Relaxed structures: Fm-3m HfB12(110) on Fd-3m Y2Ti2O7(110)

2 cells of HfB12(110) on 1 of Y2Ti2O7(110), with [001] along [1-10]; the film is strained by −3.2% and −3.2% in the plane and +1.0% along its normal. The learned potential PET-MAD placed the film on the substrate, for up to three pairs of terminations. DFT then relaxed up to 6 Å on each side of the interface, with the rest of the substrate held and the rest of the film rigid, and the same atoms of each slab alone.

The interface (96 B, 8 Hf, 84 O, 24 Ti and 24 Y atoms), relaxed in r2SCAN+rVV10:
236
Lattice="7.1271 0 0 0 10.0793 0 0 0 46.08" pbc="T T F"
O 2 2.576 6.527
O 5.124 2.575 6.524
Y 7.125 4.025 6.845
Ti 3.562 3.559 6.881
O 2.16 5.068 7.061
O 4.972 5.071 7.062
O 0.002 5.932 8.147
O 0 9.928 8.419
O 3.562 0.152 8.469
Y 1.793 1.359 8.502
Y 5.333 1.358 8.502
O 7.126 2.785 8.54
O 3.564 7.019 8.459
O 3.563 3.017 8.596
Ti 1.869 6.147 8.553
Ti 5.257 6.149 8.551
O 1.45 7.645 9.813
O 5.677 7.645 9.813
O 2 5.03 9.984
O 5.125 5.031 9.982
Y 3.565 8.757 10.002
Ti 0 8.946 9.982
Y 0.001 3.649 10.498
Ti 3.565 3.728 10.456
O 1.444 0.04 10.614
O 5.68 0.04 10.611
O 2.118 2.55 10.658
O 5.009 2.55 10.659
O 3.562 7.64 11.997
O 3.566 0.519 12.123
Ti 1.795 1.181 12.092
Ti 5.347 1.183 12.093
O 0 2.076 12.105
O 3.563 4.652 12.054
O 7.125 5.097 12.111
Y 5.402 6.449 12.059
Y 1.722 6.451 12.057
O 7.126 8.039 12.06
O 1.461 0 13.537
O 5.666 0 13.537
O 2.103 2.52 13.537
O 5.024 2.52 13.537
Y 0 3.78 13.858
Ti 3.564 3.78 13.858
Ti 0 8.819 13.858
Y 3.564 8.819 13.858
O 2.103 5.04 14.179
O 5.024 5.04 14.179
O 1.461 7.559 14.179
O 5.666 7.559 14.179
O 3.564 0 15.64
Y 1.782 1.26 15.64
Y 5.345 1.26 15.64
O 0 2.52 15.64
O 3.564 2.974 15.64
O 0 5.494 15.64
Ti 1.782 6.3 15.64
Ti 5.345 6.3 15.64
O 3.564 7.106 15.64
O 0 9.625 15.64
O 2.103 5.04 17.101
O 5.024 5.04 17.101
O 1.461 7.559 17.101
O 5.666 7.559 17.101
Y 0 3.78 17.422
Ti 3.564 3.78 17.422
Ti 0 8.819 17.422
Y 3.564 8.819 17.422
O 1.461 0 17.743
O 5.666 0 17.743
O 2.103 2.52 17.743
O 5.024 2.52 17.743
O 3.564 0.454 19.203
Ti 1.782 1.26 19.203
Ti 5.345 1.26 19.203
O 0 2.066 19.203
O 3.564 4.586 19.203
O 0 5.04 19.203
Y 1.782 6.3 19.203
Y 5.345 6.3 19.203
O 3.564 7.559 19.203
O 0 8.013 19.203
O 1.461 0 20.664
O 5.666 0 20.664
O 2.103 2.52 20.664
O 5.024 2.52 20.664
Y 0 3.78 20.985
Ti 3.564 3.78 20.985
Ti 0 8.819 20.985
Y 3.564 8.819 20.985
O 2.103 5.04 21.306
O 5.024 5.04 21.306
O 1.461 7.559 21.306
O 5.666 7.559 21.306
O 3.589 0.018 22.747
Y 5.312 1.347 22.662
O 0.005 5.517 22.743
Ti 1.765 6.259 22.725
Ti 5.366 6.256 22.746
O 3.563 7.1 22.741
Y 1.838 1.365 22.8
O 7.122 2.548 22.775
O 3.558 2.988 22.752
O 7.042 9.611 22.841
O 5.01 5.024 24.18
O 2.117 5.094 24.225
O 1.443 7.569 24.218
O 5.693 7.555 24.223
Y 3.549 8.642 24.373
Ti 0.046 8.749 24.566
Y 7.107 3.762 24.682
Ti 3.509 3.913 24.735
O 1.576 0.038 24.788
O 5.014 2.514 24.855
O 2.021 2.614 24.871
O 5.551 9.973 25.115
Ti 1.625 1.252 26.241
Ti 5.342 1.3 26.193
O 3.581 4.771 26.346
O 0.021 5.111 26.296
Y 5.375 6.306 26.261
O 3.54 7.697 26.3
O 7.04 2.068 26.363
Y 1.81 6.237 26.408
O 0.03 7.939 26.419
O 3.508 1.04 26.63
O 1.177 9.956 27.367
Y 3.279 9.251 27.81
O 5.542 0.129 28.217
Ti 6.94 8.774 28.178
O 5.658 7.024 28.37
O 2.054 7.19 28.719
B 2.523 2.76 28.97
B 1.028 2.385 29.441
B 5.556 0.603 29.622
B 5.575 6.375 29.64
B 3.764 3.444 29.692
B 0.253 3.661 29.812
B 1.04 7.58 29.849
B 2.985 7.59 29.911
B 1.145 9.374 29.91
B 2.939 9.361 30.101
B 4.671 2.05 30.308
B 6.561 1.966 30.317
B 4.635 4.839 30.286
B 6.457 4.909 30.339
B 1.991 3.292 30.491
B 7.002 0.248 30.58
B 4.158 6.556 30.636
B 6.988 6.575 30.649
B 4.175 0.316 30.658
B 5.575 7.614 31.005
B 1.973 8.414 30.991
B 5.584 9.35 30.974
Hf 2.01 0.741 31.719
B 5.62 2.623 31.707
B 5.571 4.297 31.746
Hf 2.009 6.15 31.812
B 4.213 5.263 32.047
B 4.25 1.639 32.056
B 6.931 1.652 32.139
B 6.929 5.268 32.085
B 2.035 3.446 32.151
B 4.603 6.928 32.346
B 6.569 10.044 32.331
B 6.547 6.935 32.354
B 4.629 10.045 32.35
B 2.005 8.462 32.588
B 5.59 1.167 33.116
B 0.858 2.571 33.113
B 3.213 2.561 33.092
B 0.876 4.348 33.092
B 3.179 4.345 33.099
B 5.571 5.702 33.1
B 0.649 7.632 33.279
B 3.38 7.632 33.266
B 0.668 9.342 33.262
B 3.373 9.347 33.258
B 2.026 0.086 34.036
B 2.021 6.833 34.039
B 2.034 1.728 34.093
B 2.021 5.178 34.112
Hf 5.585 8.49 34.335
Hf 5.6 3.446 34.38
B 5.589 0.926 34.926
B 5.589 5.966 34.926
B 0.785 2.591 34.962
B 3.264 2.591 34.959
B 0.794 4.311 34.964
B 3.256 4.31 34.964
B 0.785 7.63 34.962
B 3.264 7.63 34.959
B 3.256 9.35 34.964
B 0.794 9.35 34.964
B 2.025 3.439 35.82
B 2.025 8.479 35.82
B 4.389 0.069 35.853
B 6.79 0.07 35.853
B 4.399 1.798 35.852
B 6.779 1.797 35.854
B 4.389 5.108 35.853
B 6.79 5.109 35.853
B 4.399 6.838 35.852
B 6.779 6.837 35.854
Hf 2.024 0.928 36.719
Hf 2.024 5.968 36.719
B 5.589 2.631 36.784
B 5.59 4.285 36.78
B 5.589 7.671 36.784
B 5.59 9.324 36.78
B 2.025 3.43 37.459
B 2.025 8.47 37.459
B 4.308 0.069 37.672
B 6.869 0.069 37.674
B 4.332 1.794 37.684
B 6.845 1.794 37.686
B 4.308 5.108 37.672
B 6.869 5.108 37.674
B 4.332 6.833 37.684
B 6.845 6.833 37.686
B 0.962 2.584 38.549
B 3.09 2.587 38.548
B 0.984 4.306 38.535
B 3.069 4.307 38.535
B 0.962 7.624 38.549
B 3.09 7.626 38.548
B 0.984 9.346 38.535
B 3.069 9.347 38.535
B 5.587 0.897 38.576
B 5.587 5.937 38.576
Hf 5.587 3.467 38.954
Hf 5.587 8.506 38.954
B 2.026 0.156 39.537
B 2.028 1.711 39.541
B 2.026 5.196 39.537
B 2.028 6.75 39.541

The slab of Fd-3m Y2Ti2O7(110) alone (84 O, 24 Ti and 24 Y atoms), relaxed in r2SCAN+rVV10:
132
Lattice="7.1271 0 0 0 10.0793 0 0 0 35.84" pbc="T T F"
O 2 2.576 7.027
O 5.124 2.575 7.023
Y 7.125 4.025 7.344
Ti 3.562 3.559 7.38
O 2.16 5.068 7.561
O 4.972 5.071 7.561
O 0.002 5.932 8.646
O 0 9.928 8.918
O 3.562 0.152 8.968
Y 1.793 1.359 9.001
Y 5.333 1.358 9.001
O 7.126 2.785 9.039
O 3.564 7.019 8.959
O 3.563 3.017 9.095
Ti 1.869 6.147 9.052
Ti 5.257 6.149 9.051
O 1.45 7.645 10.312
O 5.677 7.645 10.313
O 2 5.03 10.483
O 5.125 5.031 10.482
Y 3.565 8.757 10.501
Ti 0 8.946 10.482
Y 0.001 3.649 10.998
Ti 3.565 3.728 10.956
O 1.444 0.04 11.113
O 5.68 0.04 11.11
O 2.118 2.55 11.158
O 5.009 2.55 11.158
O 3.562 7.64 12.496
O 3.566 0.519 12.622
Ti 1.795 1.181 12.591
Ti 5.347 1.183 12.592
O 0 2.076 12.604
O 3.563 4.652 12.553
O 7.125 5.097 12.611
Y 5.402 6.449 12.558
Y 1.722 6.451 12.556
O 7.126 8.039 12.559
O 1.461 0 14.036
O 5.666 0 14.036
O 2.103 2.52 14.036
O 5.024 2.52 14.036
Y 0 3.78 14.357
Ti 3.564 3.78 14.357
Ti 0 8.819 14.357
Y 3.564 8.819 14.357
O 2.103 5.04 14.678
O 5.024 5.04 14.678
O 1.461 7.559 14.678
O 5.666 7.559 14.678
O 3.564 0 16.139
Y 1.782 1.26 16.139
Y 5.345 1.26 16.139
O 0 2.52 16.139
O 3.564 2.974 16.139
O 0 5.494 16.139
Ti 1.782 6.3 16.139
Ti 5.345 6.3 16.139
O 3.564 7.106 16.139
O 0 9.625 16.139
O 2.103 5.04 17.6
O 5.024 5.04 17.6
O 1.461 7.559 17.6
O 5.666 7.559 17.6
Y 0 3.78 17.921
Ti 3.564 3.78 17.921
Ti 0 8.819 17.921
Y 3.564 8.819 17.921
O 1.461 0 18.242
O 5.666 0 18.242
O 2.103 2.52 18.242
O 5.024 2.52 18.242
O 3.564 0.454 19.703
Ti 1.782 1.26 19.703
Ti 5.345 1.26 19.703
O 0 2.066 19.703
O 3.564 4.586 19.703
O 0 5.04 19.703
Y 1.782 6.3 19.703
Y 5.345 6.3 19.703
O 3.564 7.559 19.703
O 0 8.013 19.703
O 1.461 0 21.163
O 5.666 0 21.163
O 2.103 2.52 21.163
O 5.024 2.52 21.163
Y 0 3.78 21.485
Ti 3.564 3.78 21.485
Ti 0 8.819 21.485
Y 3.564 8.819 21.485
O 2.103 5.04 21.805
O 5.024 5.04 21.805
O 1.461 7.559 21.805
O 5.666 7.559 21.805
O 3.563 0.057 23.229
O 0 5.551 23.224
Ti 1.779 6.228 23.249
Ti 5.354 6.227 23.249
O 3.564 7.112 23.24
Y 1.844 1.415 23.288
Y 5.287 1.41 23.283
O 0 2.597 23.339
O 3.565 2.997 23.28
O 7.126 9.679 23.285
O 2.117 5.077 24.726
O 5.012 5.076 24.726
O 1.449 7.587 24.687
O 5.678 7.587 24.687
Y 3.564 8.693 24.847
Ti 0 8.768 24.892
Y 7.125 3.732 25.318
O 1.561 10.071 25.348
O 5.565 10.07 25.348
Ti 3.564 3.914 25.35
O 2.11 2.605 25.512
O 5.016 2.606 25.515
O -0.001 8.062 26.741
Ti 1.691 1.117 26.775
Ti 5.435 1.116 26.776
Y 1.771 6.405 26.837
Y 5.356 6.405 26.837
O 3.564 7.829 26.803
O -0.001 1.99 26.858
O 3.564 4.901 26.917
O 0 5.204 26.855
O 3.563 0.887 27.173
O 1.415 0.031 28.26
O 5.712 0.027 28.26
Ti -0.001 8.6 28.464
Y 3.559 9.092 28.495
O 1.554 7.616 28.806
O 5.576 7.614 28.806

The strained slab of Fm-3m HfB12(110) alone (96 B and 8 Hf atoms), relaxed in r2SCAN+rVV10:
104
Lattice="7.1271 0 0 0 10.0793 0 0 0 23.04" pbc="T T F"
B 5.527 1.336 6.571
B 1.153 2.463 6.618
B 2.776 2.463 6.619
B 0.523 3.995 6.65
B 4.652 5.011 6.629
B 6.403 5.011 6.63
B 5.528 6.376 6.572
B 1.152 7.504 6.623
B 2.775 7.504 6.623
B 4.654 10.05 6.628
B 6.401 10.051 6.629
B 3.405 3.997 6.651
B 0.527 9.044 6.654
B 3.402 9.042 6.653
B 4.087 1.644 7.34
B 6.967 1.646 7.339
B 4.087 6.683 7.34
B 6.968 6.682 7.34
B 1.964 3.753 7.562
B 1.964 8.799 7.559
B 5.527 4.133 7.941
B 5.528 9.174 7.941
B 5.527 2.458 7.963
B 5.527 7.497 7.96
Hf 1.963 0.93 8.349
Hf 1.964 5.966 8.357
B 4.209 1.648 9.078
B 6.845 1.649 9.078
B 4.21 6.689 9.078
B 6.844 6.689 9.078
B 1.964 3.71 9.296
B 4.64 4.964 9.268
B 6.414 4.964 9.268
B 1.964 8.75 9.297
B 4.641 10.003 9.269
B 6.414 10.003 9.268
B 0.833 2.517 10.02
B 3.093 2.516 10.019
B 0.832 7.557 10.02
B 3.095 7.556 10.019
B 5.527 1.131 10.1
B 0.552 4.223 10.131
B 3.376 4.222 10.131
B 5.527 6.17 10.101
B 0.551 9.262 10.132
B 3.377 9.261 10.132
B 1.964 0.014 10.791
B 1.964 5.054 10.793
B 1.963 1.671 10.98
B 1.964 6.71 10.979
Hf 5.528 3.507 11.271
Hf 5.528 8.546 11.269
B 5.528 0.951 11.818
B 5.528 5.991 11.818
B 0.724 2.616 11.853
B 3.203 2.616 11.85
B 0.733 4.335 11.855
B 3.195 4.335 11.854
B 0.724 7.655 11.853
B 3.203 7.655 11.85
B 0.733 9.375 11.855
B 3.195 9.374 11.854
B 4.328 0.093 12.743
B 6.729 0.095 12.744
B 4.338 1.823 12.743
B 6.718 1.822 12.745
B 1.964 3.464 12.711
B 4.328 5.133 12.743
B 6.729 5.134 12.744
B 4.338 6.863 12.743
B 6.718 6.862 12.745
B 1.964 8.504 12.711
Hf 1.963 0.953 13.61
Hf 1.963 5.993 13.61
B 5.528 2.656 13.675
B 5.529 4.309 13.671
B 5.528 7.696 13.675
B 5.529 9.349 13.671
B 1.964 3.455 14.35
B 1.964 8.495 14.35
B 4.247 0.094 14.563
B 6.808 0.093 14.565
B 4.271 1.819 14.575
B 6.784 1.819 14.577
B 4.247 5.133 14.563
B 6.808 5.133 14.565
B 4.271 6.858 14.575
B 6.784 6.858 14.577
B 0.901 2.609 15.44
B 3.029 2.612 15.439
B 0.923 4.331 15.426
B 3.008 4.332 15.426
B 0.901 7.649 15.44
B 3.029 7.651 15.439
B 0.923 9.371 15.426
B 3.008 9.371 15.426
B 5.526 0.922 15.467
B 5.526 5.962 15.467
Hf 5.526 3.492 15.845
Hf 5.526 8.531 15.845
B 1.965 0.181 16.428
B 1.967 1.735 16.432
B 1.965 5.221 16.428
B 1.967 6.775 16.432

The interface (96 B, 8 Hf, 84 O, 24 Ti and 24 Y atoms), relaxed in r2SCAN+rVV10:
236
Lattice="7.1271 0 0 0 10.0793 0 0 0 46.08" pbc="T T F"
O 2 2.576 6.571
O 5.124 2.575 6.568
Ti 3.562 3.559 6.924
Y 7.125 4.025 6.888
O 2.16 5.068 7.105
O 4.972 5.071 7.106
O 0.002 5.932 8.191
O 3.562 0.152 8.513
Y 1.793 1.359 8.546
Y 5.333 1.358 8.546
O 3.564 7.019 8.503
O 0 9.928 8.463
O 7.126 2.785 8.584
O 3.563 3.017 8.64
Ti 1.869 6.147 8.596
Ti 5.257 6.149 8.595
O 1.45 7.645 9.857
O 5.677 7.645 9.857
O 2 5.03 10.028
O 5.125 5.031 10.026
Y 3.565 8.757 10.046
Ti 0 8.946 10.026
Y 0.001 3.649 10.542
Ti 3.565 3.728 10.5
O 1.444 0.04 10.658
O 5.68 0.04 10.655
O 2.118 2.55 10.702
O 5.009 2.55 10.703
O 3.562 7.64 12.041
Ti 1.795 1.181 12.136
Ti 5.347 1.183 12.137
O 0 2.076 12.149
O 3.563 4.652 12.098
Y 5.402 6.449 12.103
Y 1.722 6.451 12.101
O 7.126 8.039 12.104
O 3.566 0.519 12.167
O 7.125 5.097 12.155
O 1.461 0 13.581
O 5.666 0 13.581
O 2.103 2.52 13.581
O 5.024 2.52 13.581
Y 0 3.78 13.902
Ti 3.564 3.78 13.902
Ti 0 8.819 13.902
Y 3.564 8.819 13.902
O 2.103 5.04 14.223
O 5.024 5.04 14.223
O 1.461 7.559 14.223
O 5.666 7.559 14.223
O 3.564 0 15.684
Y 1.782 1.26 15.684
Y 5.345 1.26 15.684
O 0 2.52 15.684
O 3.564 2.974 15.684
O 0 5.494 15.684
Ti 1.782 6.3 15.684
Ti 5.345 6.3 15.684
O 3.564 7.106 15.684
O 0 9.625 15.684
O 2.103 5.04 17.145
O 5.024 5.04 17.145
O 1.461 7.559 17.145
O 5.666 7.559 17.145
Y 0 3.78 17.465
Ti 3.564 3.78 17.465
Ti 0 8.819 17.465
Y 3.564 8.819 17.465
O 1.461 0 17.786
O 5.666 0 17.786
O 2.103 2.52 17.786
O 5.024 2.52 17.786
O 3.564 0.454 19.247
Ti 1.782 1.26 19.247
Ti 5.345 1.26 19.247
O 0 2.066 19.247
O 3.564 4.586 19.247
O 0 5.04 19.247
Y 1.782 6.3 19.247
Y 5.345 6.3 19.247
O 3.564 7.559 19.247
O 0 8.013 19.247
O 1.461 0 20.708
O 5.666 0 20.708
O 2.103 2.52 20.708
O 5.024 2.52 20.708
Y 0 3.78 21.029
Ti 3.564 3.78 21.029
Ti 0 8.819 21.029
Y 3.564 8.819 21.029
O 2.103 5.04 21.35
O 5.024 5.04 21.35
O 1.461 7.559 21.35
O 5.666 7.559 21.35
O 0 5.571 22.733
O 3.569 0.043 22.756
Y 1.814 1.34 22.771
Y 5.328 1.325 22.754
O 3.567 2.966 22.829
Ti 1.775 6.248 22.77
Ti 5.368 6.246 22.784
O 3.572 7.113 22.797
O 7.116 9.675 22.83
O 7.125 2.583 22.88
O 2.099 5.016 24.211
O 5.03 5 24.223
O 1.442 7.562 24.21
O 5.688 7.537 24.276
Y 3.59 8.712 24.43
Ti 0.004 8.737 24.565
Ti 3.568 3.91 24.808
Y 7.098 3.655 24.88
O 1.608 10.078 24.856
O 5.541 10.056 24.901
O 2.105 2.574 25.097
O 4.996 2.561 25.144
Ti 1.741 1.14 26.246
Y 1.77 6.365 26.19
Ti 5.395 1.11 26.307
O 7.114 5.196 26.313
Y 5.298 6.321 26.316
O 3.531 7.773 26.313
O 0.107 8.286 26.341
O 0.001 1.893 26.415
O 3.539 4.872 26.374
O 3.55 0.749 26.698
O 5.699 0.093 27.981
O 1.453 0.22 28.065
O 5.545 7.52 28.136
O 1.653 7.337 28.227
Y 3.469 8.977 28.176
Ti 0.086 8.647 28.292
B 5.565 9.798 29.393
B 5.49 8.027 29.485
Hf 1.406 1.088 29.981
B 5.415 3.2 29.955
B 5.441 4.774 29.986
Hf 1.825 6.543 30.099
B 4.05 5.617 30.42
B 6.812 5.573 30.489
B 4.433 0.397 30.609
B 1.892 3.309 30.709
B 6.463 7.217 30.744
B 4.447 7.254 30.704
B 6.438 0.38 30.773
B 4.511 2.128 30.792
B 1.832 8.824 30.762
B 6.392 2.126 30.866
B 0.925 4.671 31.326
B 2.834 4.696 31.295
B 5.421 5.968 31.482
B 3.153 9.731 31.471
B 3.209 8.033 31.614
B 0.557 9.677 31.639
B 0.497 3.025 31.672
B 3.299 3.063 31.671
B 0.539 7.996 31.655
B 5.387 1.158 31.849
B 1.895 2.155 32.189
B 1.883 0.496 32.296
B 1.887 7.159 32.443
B 1.887 5.525 32.463
Hf 5.475 3.623 32.733
Hf 5.444 8.851 32.684
B 3.101 4.554 33.233
B 0.7 4.578 33.278
B 5.441 6.12 33.255
B 3.021 2.841 33.39
B 0.758 2.854 33.4
B 0.675 7.941 33.417
B 3.112 7.954 33.386
B 0.803 9.714 33.411
B 2.988 9.709 33.359
B 5.434 1.195 33.489
B 4.193 5.354 34.212
B 6.695 5.361 34.211
B 4.271 7.099 34.191
B 6.619 7.105 34.195
B 4.147 0.352 34.282
B 6.735 0.358 34.285
B 4.168 2.075 34.288
B 6.721 2.081 34.28
B 1.896 3.757 34.305
B 1.896 8.746 34.334
Hf 1.878 1.216 35.146
B 5.444 4.542 35.149
Hf 1.878 6.256 35.146
B 5.444 9.582 35.149
B 5.446 2.929 35.15
B 5.446 7.968 35.15
B 4.147 0.353 36.016
B 6.741 0.353 36.015
B 4.153 2.077 36.018
B 6.736 2.076 36.017
B 1.88 3.729 36.022
B 4.147 5.393 36.016
B 6.741 5.392 36.015
B 4.153 7.117 36.018
B 6.736 7.115 36.017
B 1.88 8.768 36.022
B 5.445 1.207 36.738
B 5.445 6.247 36.738
B 0.76 2.831 36.981
B 3.002 2.831 36.981
B 0.766 4.636 36.981
B 2.997 4.635 36.98
B 0.76 7.87 36.981
B 3.002 7.871 36.981
B 0.766 9.676 36.981
B 2.997 9.674 36.98
Hf 5.439 3.728 37.723
Hf 5.439 8.768 37.723
B 1.882 0.356 38.193
B 1.882 2.067 38.187
B 1.882 5.396 38.193
B 1.882 7.107 38.187
B 5.443 1.207 38.32
B 5.443 6.247 38.32
B 0.464 2.863 38.834
B 3.292 2.865 38.841
B 0.468 4.599 38.844
B 3.292 4.599 38.841
B 0.464 7.903 38.834
B 3.292 7.905 38.841
B 0.468 9.639 38.844
B 3.292 9.639 38.841
B 1.881 3.731 39.238
B 1.881 8.771 39.238
B 4.614 0.307 39.502
B 6.273 0.307 39.503
B 4.615 2.115 39.502
B 6.274 2.118 39.502
B 4.614 5.346 39.502
B 6.273 5.346 39.503
B 4.615 7.155 39.502
B 6.274 7.158 39.502

The strained slab of Fm-3m HfB12(110) alone (96 B and 8 Hf atoms), relaxed in r2SCAN+rVV10:
104
Lattice="7.1271 0 0 0 10.0793 0 0 0 23.04" pbc="T T F"
B 5.463 4.229 6.724
B 5.463 9.269 6.724
B 5.464 2.657 6.776
B 5.464 7.697 6.777
Hf 1.9 1.019 6.897
Hf 1.9 6.062 6.896
B 4.096 1.844 7.275
B 6.831 1.844 7.275
B 4.097 6.883 7.276
B 6.83 6.883 7.276
B 4.444 0.239 7.489
B 6.482 0.239 7.49
B 1.9 3.896 7.456
B 4.446 5.279 7.491
B 6.481 5.279 7.491
B 1.9 8.931 7.454
B 0.859 2.729 8.205
B 2.941 2.729 8.205
B 0.857 7.769 8.207
B 2.943 7.769 8.207
B 5.464 1.46 8.279
B 5.464 6.5 8.28
B 0.544 4.418 8.384
B 3.256 4.418 8.385
B 0.545 9.458 8.383
B 3.255 9.458 8.384
B 1.9 0.21 9.105
B 1.9 5.249 9.103
B 1.9 1.846 9.216
B 1.9 6.885 9.216
Hf 5.464 3.716 9.456
Hf 5.464 8.755 9.455
B 5.463 1.259 10.036
B 5.463 6.298 10.037
B 0.732 2.792 10.075
B 3.069 2.792 10.076
B 0.698 4.528 10.132
B 3.102 4.528 10.132
B 0.732 7.831 10.076
B 3.068 7.831 10.077
B 0.697 9.567 10.131
B 3.103 9.567 10.132
B 4.255 0.32 10.953
B 6.672 0.32 10.953
B 4.217 2.047 10.974
B 6.71 2.047 10.973
B 4.254 5.359 10.953
B 6.673 5.359 10.953
B 4.217 7.087 10.974
B 6.71 7.086 10.973
B 1.9 3.685 11.051
B 1.9 8.725 11.051
Hf 1.898 1.179 11.87
B 5.465 2.892 11.874
B 5.464 4.505 11.873
Hf 1.898 6.218 11.87
B 5.465 7.931 11.874
B 5.464 9.545 11.873
B 4.167 0.316 12.74
B 6.76 0.316 12.739
B 4.173 2.04 12.742
B 6.755 2.038 12.742
B 1.9 3.692 12.746
B 4.167 5.356 12.74
B 6.76 5.355 12.739
B 4.173 7.08 12.742
B 6.755 7.078 12.742
B 1.9 8.731 12.746
B 5.465 1.17 13.462
B 5.465 6.21 13.462
B 0.78 2.794 13.705
B 3.021 2.794 13.705
B 0.786 4.599 13.705
B 3.016 4.597 13.704
B 0.78 7.833 13.705
B 3.021 7.834 13.705
B 0.786 9.639 13.705
B 3.016 9.637 13.704
Hf 5.459 3.691 14.447
Hf 5.459 8.731 14.447
B 1.902 0.319 14.918
B 1.902 2.03 14.911
B 1.902 5.359 14.918
B 1.902 7.07 14.911
B 5.463 1.17 15.045
B 5.463 6.21 15.045
B 0.484 2.826 15.559
B 3.312 2.828 15.565
B 0.488 4.562 15.569
B 3.312 4.562 15.566
B 0.484 7.866 15.559
B 3.312 7.868 15.565
B 0.488 9.602 15.569
B 3.312 9.602 15.566
B 1.9 3.694 15.962
B 1.9 8.734 15.962
B 4.634 0.27 16.226
B 6.293 0.27 16.227
B 4.634 2.078 16.226
B 6.293 2.081 16.226
B 4.634 5.309 16.226
B 6.293 5.309 16.227
B 4.634 7.118 16.226
B 6.293 7.121 16.226
